Relaxed structures: amorphous B42Si30N21H7 at 2.657 g/cm³

A learned potential made each cell by melting and quenching, and DFT then relaxed it at 0 K.

A cell of the glass, at a fixed density (B43H7N22Si31), relaxed in r2SCAN+rVV10:
103
Lattice="10.1043 0 0 0 10.1043 0 0 0 10.1043" pbc="T T T"
N 5.368 4.969 0.083
B 4.931 8.1 0.506
Si 2.692 0.319 0.57
N 8.894 2.193 0.64
N 2.769 4.275 0.603
B 6.811 5.087 0.575
B 5.976 0.674 0.683
B 0.134 1.688 0.746
Si 9.413 6.319 0.742
N 9.947 4.728 1.147
B 3.813 7.015 1.104
B 2.095 7.585 1.24
B 3.44 8.667 1.166
B 6.268 9.1 1.208
B 4.375 1.215 1.351
Si 4.069 5.062 1.431
Si 8.236 8.736 1.393
H 4.149 2.332 1.608
Si 1.369 4.059 1.594
N 1.059 2.383 1.71
Si 8.772 3.6 1.656
N 7.181 4.236 1.664
N 8.686 7.195 2.094
B 4.902 8.631 2.21
B 5.455 0.245 2.319
B 3.742 9.959 2.41
B 6.243 3.616 2.561
N 4.877 4.046 2.6
Si 9.246 0.028 2.944
Si 1.585 8.335 3.085
Si 0.36 1.989 3.233
N 9.132 3.122 3.283
B 1.844 4.854 3.326
N 3.144 5.528 3.374
H 7.966 0.541 3.52
N 6.663 2.717 3.607
Si 8.995 7.29 3.789
B 2.204 6.519 3.926
B 2.886 9.766 3.917
Si 5.673 1.297 4.014
Si 5.072 7.694 3.965
B 8.011 2.735 4.08
Si 4.523 4.851 4.072
N 5.733 6.054 4.12
B 10.08 8.797 4.086
H 4.326 1.897 4.288
H 1.538 4.304 4.517
B 0.944 5.513 4.593
B 3.049 7.966 4.587
B 9.412 5.532 4.657
Si 1.807 1.118 4.881
B 6.518 8.588 5.096
N 7.707 7.602 5.178
N 8.304 4.959 5.362
Si 6.906 6.026 5.352
B 6.449 0.15 5.468
N 8.256 2.484 5.501
B 1.816 6.762 5.64
N 4.078 4.457 5.717
Si 0.082 9.905 5.715
Si 3.757 9.485 5.773
B 8.458 3.703 6.137
Si 8.19 0.902 6.223
H 0.772 3.842 6.419
Si 3.254 5.762 6.573
B 5.676 9.211 6.566
Si 5.123 3.463 6.658
Si 8.742 7.391 6.699
B 0.627 7.18 6.846
Si 2.582 0.966 7.057
Si 4.883 7.472 7.099
B 6.256 0.587 7.218
B 6.207 5.98 7.18
B 10.074 8.804 7.388
N 8.729 3.682 7.583
N 6.228 4.604 7.704
Si 0.283 3.944 7.823
Si 4.633 1.507 8.016
Si 2.997 8.581 8.021
N 2.706 5.353 8.15
B 8.439 9.056 8.127
B 7.74 0.508 8.165
B 7.474 3.868 8.247
B 1.174 7.959 8.349
B 6.587 9.293 8.263
N 4.344 3.268 8.436
Si 1.078 5.979 8.498
Si 7.223 7.281 8.46
B 1.433 1.501 8.713
N 1.426 2.945 8.703
H 8.306 5.307 8.913
Si 2.839 3.902 9.039
B 5.592 3.922 9.054
N 6.816 3.082 9.22
Si 9.961 9 9.625
B 3.96 9.173 9.643
H 5.169 5.854 9.703
B 5.669 9.386 9.686
B 4.539 0.664 9.765
B 7.839 6.021 9.772
B 0.875 0.538 9.932
Si 7.495 1.629 9.85
B 0.947 7.264 10.079

A cell of the glass, at a fixed density (B45H7N22Si32), relaxed in r2SCAN+rVV10:
106
Lattice="10.2047 0 0 0 10.2047 0 0 0 10.2047" pbc="T T T"
Si 1.946 6.459 0.029
N 7.42 4.283 0.295
Si 3.323 10.195 0.603
Si 9.526 0.153 0.754
N 2.269 4.884 0.797
B 4.581 6.446 0.781
B 6.299 6.652 0.943
B 6.314 0.037 1.074
B 7.72 1.199 1.146
B 5.141 2.974 1.183
Si 1.206 3.586 1.175
N 1.092 7.359 1.245
B 3.645 5.062 1.331
Si 9.591 7.422 1.287
Si 1.414 0.673 1.708
Si 7.587 5.333 1.664
N 9.062 8.975 1.777
B 4.827 0.25 1.939
N 4.477 3.954 1.933
B 5.953 1.739 1.953
H 0.043 3.967 2.009
N 1.966 2.304 2.102
B 5.375 7.368 2.106
N 9.033 6.135 2.24
B 5.795 9.002 2.369
Si 7.738 9.784 2.448
B 3.794 6.393 2.476
B 7.71 1.831 2.747
Si 1.896 7.11 2.813
H 8.476 2.74 2.897
B 4.01 4.719 3.068
B 4.766 1.314 3.315
B 9.713 5.595 3.394
Si 3.025 2.224 3.503
Si 1.639 9.414 3.55
B 4.862 9.782 3.622
N 0.968 5.82 3.664
B 6.291 2.083 3.777
Si 7.079 4.826 3.813
Si 5.279 6.343 3.926
B 6.558 9.448 4.016
B 7.471 0.786 4.172
N 3.289 3.952 4.187
N 8.824 4.811 4.263
H 7.777 6.971 4.439
B 5.75 0.67 4.647
N 6.241 3.418 4.561
Si 3.742 8.409 4.647
Si 9.825 8.724 4.617
B 2.024 1.054 4.82
Si 1.713 4.689 4.782
N 0.554 3.456 5.054
Si 9.197 0.778 5.25
B 0.606 2.015 5.184
B 9.368 3.875 5.183
Si 7.001 7.958 5.231
B 4.601 3.925 5.256
B 1.047 9.805 5.514
B 5.121 7.257 5.624
H 5.374 0.773 5.76
H 2.833 1.092 5.841
B 5.15 5.483 6.093
Si 6.911 3.565 6.218
Si 2.175 7.215 6.166
N 8.602 3.383 6.348
N 1.979 5.482 6.271
B 0.663 8.347 6.337
B 1.562 0.971 6.385
N 6.647 5.255 6.382
B 4.567 2.819 6.526
B 3.952 8.073 6.61
H 3.622 2.272 6.976
B 7.846 8.211 7.009
H 5.878 9.784 6.979
B 7.544 6.075 7.123
N 5.844 2.674 7.214
B 1.648 9.534 7.201
Si 8.567 0.051 7.367
B 9.295 4.231 7.364
B 9.532 8.39 7.382
N 8.808 5.56 7.601
B 3.305 9.251 7.633
B 6.791 9.459 7.68
Si 1.668 4.878 7.862
N 0.356 3.792 7.961
Si 4.504 5.568 8.063
B 4.385 7.628 8.233
Si 1.312 1.218 8.302
Si 6.43 7.592 8.348
N 3.218 4.36 8.458
Si 9.673 6.808 8.479
B 3.878 0.237 8.836
Si 6.084 2.115 8.83
N 1.045 6.21 8.799
Si 10.187 9.597 8.852
B 3.067 1.606 9.121
B 3.647 3.2 9.21
Si 0.068 2.821 9.413
B 3.92 8.903 9.363
Si 5.913 10.05 9.365
B 3.712 7.223 9.787
N 5.024 3.242 9.877
Si 5.848 4.977 9.931
Si 8 2.697 9.993
B 7.414 7.129 10.036
N 8.837 7.079 9.974

A cell of the glass, at a fixed density (B44H8N22Si31), relaxed in r2SCAN+rVV10:
105
Lattice="10.1284 0 0 0 10.1284 0 0 0 10.1284" pbc="T T T"
N 2.519 0.805 0.063
B 9.811 0.084 0.192
B 2.546 4.91 0.213
N 7.915 5.463 0.195
B 10.024 8.443 0.212
B 1.382 3.603 0.343
N 5.299 2.19 0.383
B 0.877 5.312 0.364
N 5.351 5.659 0.362
B 2.888 9.516 0.445
N 4.389 9.24 0.502
H 8.577 1.73 0.613
N 7.75 2.34 0.796
B 6.682 5.473 0.942
H 7.417 9.266 1.214
Si 3.965 5.485 1.361
B 0.514 9.363 1.572
B 5.414 1.817 1.746
H 3.385 6.992 1.713
B 9.745 0.741 1.765
B 9.645 7.95 1.804
N 2.094 9.319 1.818
Si 0.849 2.44 1.953
H 7.663 7.485 1.985
B 7.159 1.741 2.065
Si 0.252 6.145 2.11
Si 5.025 9.669 2.061
B 6.967 9.908 2.105
N 6.874 5.053 2.318
N 4.319 1.098 2.415
H 5.486 6.975 2.45
Si 2.584 0.94 2.56
N 4.378 4.643 2.784
B 8.237 0.665 2.856
Si 2.669 7.955 2.851
B 8.277 7.824 2.965
B 9.532 9.447 2.958
Si 8.54 5.093 3.076
B 5.763 4.836 3.175
B 0.152 3.758 3.297
N 4.281 8.585 3.325
H 7.799 3.181 3.394
B 5.366 7.488 3.53
B 3.305 4.038 3.598
B 1.694 4.662 3.626
B 1.517 6.528 3.681
B 7.834 9.382 3.714
B 7.728 2.061 3.868
B 6.984 7.921 4.182
B 2.329 0.259 4.386
B 8.274 6.636 4.526
N 3.77 3.075 4.564
N 6.034 4.79 4.641
Si 0.624 9.373 4.595
N 6.506 1.923 4.7
Si 9.771 2.316 4.706
B 0.482 4.307 4.8
Si 4.017 9.484 4.892
Si 5.429 3.195 5.13
B 1.626 5.564 5.119
Si 0.057 7.093 5.143
B 7.399 5.224 5.195
Si 5.149 6.438 5.248
B 1.112 1.12 5.359
B 7.423 9.158 5.413
Si 6.016 0.415 5.481
Si 2.932 1.892 5.559
B 7.052 7.291 5.823
Si 9.431 3.861 6.411
N 7.815 4.465 6.357
Si 3.095 5.743 6.594
H 8.314 1.364 6.75
N 5.29 3.187 6.838
H 2.623 3.274 6.77
Si 3.754 8.239 6.946
Si 8.615 10.026 6.878
Si 0.795 0.068 7.02
Si 4.736 1.529 6.989
Si 1.067 6.933 7.352
Si 6.584 4.063 7.557
B 1.968 8.765 7.624
B 2.196 3.923 7.716
Si 6.583 7.26 7.755
B 0.476 4.211 7.868
N 5.19 8.341 7.99
N 6.03 5.626 8.074
N 4.335 0.832 8.431
B 3.27 5.138 8.701
B 1.18 2.982 8.849
N 7.171 3.089 8.793
B 0.26 5.713 8.836
N 7.679 7.855 8.986
B 4.979 5.518 9.075
Si 8.139 9.569 9.098
Si 1.058 1.044 9.227
Si 5.234 9.671 9.157
B 2.795 3.506 9.289
N 6.738 0.388 9.426
B 1.923 6.206 9.403
B 0.005 4.06 9.497
Si 1.738 8.149 9.496
Si 8.861 6.785 9.65
Si 3.802 1.899 9.68
B 6.658 1.961 9.785
Si 8.26 3.789 9.929

A cell of the glass, at a fixed density (B43H7N22Si31), relaxed in r2SCAN+rVV10:
103
Lattice="10.1043 0 0 0 10.1043 0 0 0 10.1043" pbc="T T T"
B 1.266 8.948 0.003
Si 0.127 5.742 0.078
B 5.506 4.561 0.244
B 8.985 2.952 0.335
B 1.778 1.692 0.483
Si 6.176 9.18 0.483
N 2.731 4.422 0.738
B 3.409 1.05 0.841
Si 5.341 6.907 0.775
B 0.741 0.242 0.943
B 1.855 3.298 1.05
B 8.863 4.651 1.018
H 4.218 1.889 1.117
H 1.183 6.159 1.071
B 3.003 8.195 1.06
H 9.696 0.315 1.259
B 6.693 1.682 1.379
N 6.299 0.35 1.688
Si 8.118 7.916 1.748
N 3.79 6.973 1.801
B 1.713 9.156 1.913
B 2.013 0.767 1.999
H 9.36 7.117 1.974
B 3.349 9.807 1.965
Si 9.601 3.113 2.163
Si 2.964 5.357 2.226
Si 5.727 4.21 2.254
N 1.211 3.415 2.367
N 6.254 2.508 2.59
B 6.452 6.968 2.634
B 8.762 5.049 2.691
N 4.146 4.331 2.959
Si 5.531 0.845 3.137
B 4.757 7.164 3.052
N 8.088 9.034 3.085
N 4.182 9.888 3.211
B 7.169 5.115 3.34
Si 1.694 2.104 3.449
N 2.026 5.811 3.633
B 7.063 8.267 3.684
H 6.89 6.291 3.761
Si 0.915 8.921 3.782
B 9.122 2.083 3.877
Si 0.269 5.623 3.906
Si 9.032 0.065 4.035
Si 7.204 2.635 4.244
B 3.695 3.772 4.225
N 3.089 2.488 4.42
N 4.366 7.124 4.422
N 0.21 7.381 4.493
B 3.566 9.636 4.508
N 0.369 2.193 4.599
N 6.225 1.214 4.67
H 9.327 7.592 4.675
N 2.185 9.336 4.861
Si 3.082 6.121 5.021
B 6.872 4.463 5.066
N 6.776 8.335 5.086
N 3.776 4.621 5.422
Si 5.544 7.324 5.716
B 0.081 5.01 5.819
N 4.199 9.895 5.765
Si 5.438 0.868 6.141
Si 0.612 3.116 6.062
Si 7.831 9.339 6.072
Si 2.769 2.21 6.181
Si 5.206 4.149 6.248
B 6.452 5.696 6.321
Si 0.748 6.825 6.27
Si 8.35 4.903 6.438
Si 2.571 9.982 6.514
N 2.495 6.772 6.553
B 4.661 2.465 6.992
N 4.894 7.879 7.239
Si 9.69 8.561 7.272
N 9.802 2.353 7.351
B 6.608 0.048 7.577
B 7.377 6.16 7.744
Si 9.971 0.724 7.984
B 6.003 5.119 8.03
Si 3.558 7.091 8.044
B 5.961 8.527 7.967
H 1.172 5.038 8.074
B 7.657 4.556 8.355
Si 5.891 1.732 8.524
B 7.433 7.664 8.508
Si 3.548 2.82 8.565
Si 9.545 3.477 8.642
B 2.398 9.676 8.607
N 0.611 4.717 8.855
B 5.398 9.952 8.981
Si 7.959 0.406 9.094
B 6.378 3.609 9.207
B 4.82 5.732 9.179
B 2.785 1.142 9.312
B 1.163 0.57 9.414
Si 9.778 7.903 9.497
B 2.845 8.3 9.487
B 3.828 9.856 9.641
B 3.72 4.407 9.783
B 7.965 8.57 9.934
B 7.745 4.041 10.009
B 7.379 2.205 10.061

A cell of the glass, at a fixed density (B45H7N22Si32), relaxed in r2SCAN+rVV10:
106
Lattice="10.2047 0 0 0 10.2047 0 0 0 10.2047" pbc="T T T"
N 1.486 9.816 0.24
N 8.156 6.987 0.414
B 3.882 10.182 0.429
B 2.419 0.684 0.62
H 7.172 2.11 0.59
N 7.611 4.329 0.61
Si 8.914 5.483 0.56
N 6.258 8.724 0.635
N 5.136 0.729 0.674
N 0.486 3.71 0.834
N 9.663 1.063 0.942
B 6.258 4.867 0.89
B 4.439 3.464 1.164
B 6.197 9.988 1.192
N 2.179 1.789 1.457
B 5.437 6.178 1.454
Si 6.941 7.41 1.543
Si 0.311 9.837 1.464
B 0.948 4.855 1.621
B 4.97 1.899 1.672
Si 0.524 2.267 1.651
N 10.09 5.795 1.744
H 3.431 9.719 1.843
B 3.355 2.42 2.124
N 9.473 8.668 2.111
N 2.253 5.077 2.199
N 7.007 0.196 2.274
B 5.146 4.659 2.283
B 3.417 4.147 2.377
N 1.747 7.528 2.467
B 2.61 6.39 2.637
Si 0.047 7.212 2.693
Si 6.572 1.804 2.828
B 4.487 6.2 2.811
Si 2.5 9.029 2.844
N 1.229 10.112 2.96
Si 8.189 9.419 3.08
N 7.368 7.869 3.16
B 4.546 1.447 3.323
N 0.065 2.47 3.264
H 8.486 5.193 3.498
Si 8.59 2.527 3.786
N 3.666 8.573 3.95
B 3.711 7.082 4.007
Si 6.058 4.331 4.061
Si 0.625 0.978 4.153
Si 3.47 3.007 4.269
B 8.038 4.359 4.305
B 8.922 0.497 4.478
B 5.52 2.402 4.478
Si 4.504 9.986 4.508
B 5.14 6.264 4.571
Si 9.751 5.706 4.676
Si 6.585 7.627 4.695
H 0.269 8.394 5.006
Si 1.309 3.982 5.073
B 1.962 1.924 5.246
B 6.199 9.494 5.426
B 3.537 6.313 5.481
B 3.114 4.64 5.673
B 7.849 10.031 5.696
B 8.425 1.46 5.784
B 4.769 5.055 5.782
Si 6.401 1.398 5.924
Si 8.307 7.059 6.141
B 9.958 8.129 6.055
Si 3.165 0.704 6.225
Si 8.384 4.451 6.261
B 1.302 2.677 6.632
B 8.689 9.09 6.814
B 2.153 4.076 6.927
Si 9.591 2.537 6.952
Si 3.624 7.694 7.005
Si 1.927 5.957 7.101
B 0.361 7.126 7.315
B 5.342 4.83 7.351
Si 5.702 8.688 7.377
B 0.129 8.895 7.519
Si 2.027 9.403 7.507
Si 5.036 0.655 7.563
B 7.048 4.609 7.729
B 7.543 8.131 7.879
B 7.737 6.393 7.98
N 3.212 6.423 8.307
B 2.148 3.121 8.406
B 9.427 6.271 8.358
H 2.081 1.903 8.525
B 4.387 5.476 8.623
B 6.14 5.74 8.571
B 8.909 9.163 8.607
N 9.373 2.518 8.794
B 10.15 7.818 8.881
Si 7.908 3.586 9.231
N 9.677 5.078 9.217
H 2.798 6.799 9.16
Si 3.98 3.609 9.337
Si 0.521 3.691 9.33
B 8.468 7.501 9.29
Si 5.456 1.748 9.406
B 2.436 9.27 9.464
Si 8.847 0.945 9.599
Si 5.188 8.036 9.685
N 7.215 1.917 9.77
H 0.699 7.697 9.798
B 5.302 6.048 9.936
N 3.752 8.902 9.963

A cell of the glass, at a fixed density (B44H8N22Si32), relaxed in r2SCAN+rVV10:
106
Lattice="10.1851 0 0 0 10.1851 0 0 0 10.1851" pbc="T T T"
Si 2.76 9.881 0.18
N 7.288 8.44 0.34
Si 1.266 4.929 0.38
B 4.577 5.238 0.387
B 6.073 4.431 0.483
Si 0.306 1.801 0.883
B 10.009 6.155 0.94
B 7.304 5.453 0.992
Si 3.238 1.708 1.084
B 1.896 3.141 1.111
B 4.57 6.818 1.125
B 2.964 7.47 1.144
Si 6.357 1.595 1.158
B 3.103 5.823 1.232
Si 9.037 8.739 1.25
Si 6.503 7.225 1.499
N 2.326 8.77 1.452
N 9.706 7.207 1.823
B 2.492 4.466 2.126
B 9.433 2.702 2.338
Si 8.033 4.218 2.28
B 4.673 1.335 2.396
B 7.703 2.187 2.461
H 3.939 4.072 2.511
B 9.497 9.9 2.829
Si 1.38 9.264 2.9
B 8.983 1.298 3.277
Si 4.906 3.109 3.312
Si 6.04 8.454 3.315
B 4.928 10.101 3.417
Si 10.076 6.901 3.496
Si 3.032 0.77 3.623
B 6.838 3.267 3.612
B 9.617 4.21 3.617
N 0.414 5.29 3.642
B 1.86 4.88 3.671
H 3.808 8.005 3.777
H 2.525 6.011 3.891
B 10.026 2.536 3.974
N 1.234 7.873 3.992
B 7.408 1.678 4.091
B 7.926 4.474 4.328
N 5.983 7.085 4.382
N 8.7 7.354 4.412
H 4.379 5.506 4.461
Si 8.563 9.087 4.451
Si 1.608 2.394 4.741
B 2.205 7.006 4.66
N 3.602 7.633 4.724
Si 6.417 0.162 4.787
N 2.269 4.057 4.915
Si 7.436 6.308 4.885
B 8.84 1.829 5.047
B 4.74 6.553 4.954
B 4.252 0.073 5.114
B 7.511 3.001 5.215
B 9.154 3.518 5.169
Si 3.903 3.365 5.336
H 1.099 9.834 5.428
B 3.627 8.849 5.633
B 3.398 1.429 5.787
N 1.859 6.357 6.134
B 1.755 4.723 6.22
N 0.89 0.125 6.318
Si 9.205 0.303 6.289
B 1.788 1.456 6.454
N 4.775 6.333 6.557
N 7.237 6.492 6.634
Si 10.056 4.339 6.67
N 9.66 6.069 6.788
Si 5.306 0.796 6.889
B 0.607 6.873 6.882
N 3.049 8.597 6.921
Si 6.619 2.889 7.001
H 2.434 4.377 7.135
Si 4.861 4.444 7.128
Si 3.194 6.896 7.119
B 8.453 6.586 7.321
B 6.008 6.81 7.274
Si 1.648 9.34 7.562
N 0.583 8.01 7.783
Si 2.022 1.999 8.361
Si 8.632 0.815 8.548
N 8.515 7.244 8.649
N 5.997 7.411 8.584
B 7.638 2.573 8.688
B 5.057 0.098 8.797
Si 9.361 3.654 8.802
H 2.798 4.296 8.83
B 3.766 4.971 8.848
N 3.317 6.466 8.758
B 9.769 8.092 8.845
N 1.617 0.174 8.991
Si 4.299 2.046 9.103
B 7.249 7.742 9.216
B 5.002 4.016 9.508
N 4.115 9.267 9.467
B 0.145 0.235 9.639
Si 4.52 7.608 9.553
B 0.984 3.142 9.703
B 6.393 3.016 9.817
Si 8.72 5.627 9.787
Si 6.847 10.165 9.77
B 2.27 6.513 9.935
H 1.444 7.361 9.887
N 9.887 8.99 9.937
